Relaxed crystal structures

Pb2Bi2Te4S (P-3m1), relaxed in HSE06+D3:
{"group": "P-3m1", "cell": {"a": 4.325, "c": 17.102}, "sites": [["Pb", "2d", "1/3", "2/3", 0.0933], ["Bi", "2c", 0, 0, 0.3249], ["Te", "2d", "1/3", "2/3", 0.424], ["Te", "2d", "1/3", "2/3", 0.7925], ["S", "1a", 0, 0, 0]]}

Pb2Bi2Te4Se (P-3m1), relaxed in HSE06+D3:
{"group": "P-3m1", "cell": {"a": 4.354, "c": 17.212}, "sites": [["Pb", "2d", "1/3", "2/3", 0.0995], ["Bi", "2c", 0, 0, 0.3278], ["Te", "2d", "1/3", "2/3", 0.4254], ["Te", "2d", "1/3", "2/3", 0.7881], ["Se", "1a", 0, 0, 0]]}

Pb2Sb2Te4S (P-3m1), relaxed in HSE06+D3:
{"group": "P-3m1", "cell": {"a": 4.26, "c": 16.984}, "sites": [["Pb", "2d", "1/3", "2/3", 0.096], ["Sb", "2c", 0, 0, 0.3264], ["Te", "2d", "1/3", "2/3", 0.4233], ["Te", "2d", "1/3", "2/3", 0.7867], ["S", "1a", 0, 0, 0]]}

Pb2Bi2Se4S (P-3m1), relaxed in HSE06+D3:
{"group": "P-3m1", "cell": {"a": 4.144, "c": 16.336}, "sites": [["Pb", "2d", "1/3", "2/3", 0.1044], ["Bi", "2c", 0, 0, 0.3314], ["Se", "2d", "1/3", "2/3", 0.4237], ["Se", "2d", "1/3", "2/3", 0.7842], ["S", "1a", 0, 0, 0]]}

Pb2Sb2Te4S (P-3m1), relaxed in r2SCAN+rVV10:
{"group": "P-3m1", "cell": {"a": 4.33, "c": 17.535}, "sites": [["Pb", "2d", "1/3", "2/3", 0.0939], ["Sb", "2c", 0, 0, 0.3204], ["Te", "2d", "1/3", "2/3", 0.4149], ["Te", "2d", "1/3", "2/3", 0.7916], ["S", "1a", 0, 0, 0]]}
